Relaxed point defects in TiO2 (P-1)

Each is one defect in a periodic cell, named by the atoms that it adds and removes. Nearby atoms may have rearranged, and its site needn't be the most stable one. Unless it was free, the lattice is the bulk crystal's, which may come from another functional.

One interstitial He atom (HeO40Ti20), relaxed in r2SCAN with the lattice free:
61
Lattice="-4.8915 5.9363 -0.0912 -4.8914 -5.9362 -0.0913 -0.2999 -16.325 12.0784" pbc="T T T"
He -7.345 1.471 -0.12
Ti -4.628 1.473 -0.041
O -4.132 -5.933 0.851
O -4.13 -2.993 0.85
O -3.992 -0.04 0.856
O -3.994 2.988 0.858
O -6.062 -4.462 1.552
O -6.008 -1.461 1.551
O -1.12 -1.529 1.642
O -5.903 1.473 1.564
Ti -5.185 -8.928 2.525
Ti -5.129 -5.957 2.476
Ti -5.128 -2.967 2.478
Ti -5.188 0 2.533
O -9.049 -4.462 3.294
O -4.179 -4.464 3.347
O -4.169 -7.416 3.359
O -4.17 -1.509 3.361
O -6.613 -8.924 3.781
O -6.623 -5.956 3.766
O -6.623 -2.97 3.763
O -1.72 -5.937 3.872
Ti -7.654 -7.413 4.595
Ti -7.617 -4.461 4.563
Ti -2.77 -7.45 4.683
Ti -2.79 -4.457 4.708
O -8.445 -8.917 5.546
O -8.43 -5.946 5.545
O -3.534 -8.911 5.633
O -3.55 -5.948 5.638
O -6.526 -10.401 6.264
O -6.522 -7.432 6.261
O -6.507 -4.461 6.257
O -1.619 -7.429 6.351
Ti -7.292 -11.866 7.209
Ti -7.321 -8.915 7.244
Ti -2.406 -11.902 7.292
Ti -2.37 -8.916 7.283
O -8.331 -10.409 8.048
O -3.439 -13.355 8.137
O -3.449 -10.391 8.121
O -3.449 -7.44 8.123
O -5.881 -14.85 8.539
O -5.893 -11.898 8.527
O -5.908 -8.915 8.506
O -1.001 -11.868 8.615
Ti -4.919 -16.352 9.411
Ti -4.915 -13.354 9.415
Ti -4.863 -10.394 9.366
Ti -4.866 -7.434 9.364
O -9.079 -14.851 10.255
O -4.113 -17.853 10.362
O -4.028 -14.85 10.354
O -4.113 -11.849 10.363
O -6.138 -19.282 11.035
O -5.996 -16.312 11.03
O -5.998 -13.39 11.03
O -6.139 -10.419 11.034
Ti -5.418 -20.786 11.982
Ti -5.313 -17.816 11.967
Ti -5.32 -11.885 11.966
